Relaxed crystal structures

TmOF (P21/c), relaxed in r2SCAN:
{"group": "P2_1/c", "cell": {"a": 5.477, "b": 5.389, "c": 5.486, "beta": 99.94}, "sites": [["Tm", "4e", 0.1948, 0.0261, 0.2872], ["O", "4e", 0.0384, 0.7474, 0.5103], ["F", "4e", 0.4457, 0.1829, 0.6466]]}

PbClF (P4/nmm), relaxed in r2SCAN:
{"group": "P4/nmm", "origin": 2, "cell": {"a": 4.108, "c": 7.262}, "sites": [["Pb", "2c", 0.25, 0.25, 0.2043], ["Cl", "2c", 0.25, 0.25, 0.6502], ["F", "2a", 0.75, 0.25, 0]]}

PaCF (C2/m), relaxed in r2SCAN:
{"group": "C2/m", "cell": {"a": 7.215, "b": 3.534, "c": 6.741, "beta": 96.46}, "sites": [["Pa", "4i", 0.1542, 0, 0.2055], ["C", "4i", 0.425, 0, 0.0607], ["F", "4i", 0.1646, 0, 0.5994]]}

PaCF (R-3m), relaxed in r2SCAN:
{"group": "R-3m", "cell": {"a": 3.894, "c": 20.206}, "sites": [["Pa", "6c", 0, 0, 0.2384], ["C", "6c", 0, 0, 0.1234], ["F", "6c", 0, 0, 0.367]]}

BaBrF (P4/nmm), relaxed in r2SCAN:
{"group": "P4/nmm", "origin": 2, "cell": {"a": 4.526, "c": 7.468}, "sites": [["Ba", "2c", 0.25, 0.25, 0.1901], ["Br", "2c", 0.25, 0.25, 0.651], ["F", "2a", 0.75, 0.25, 0]]}
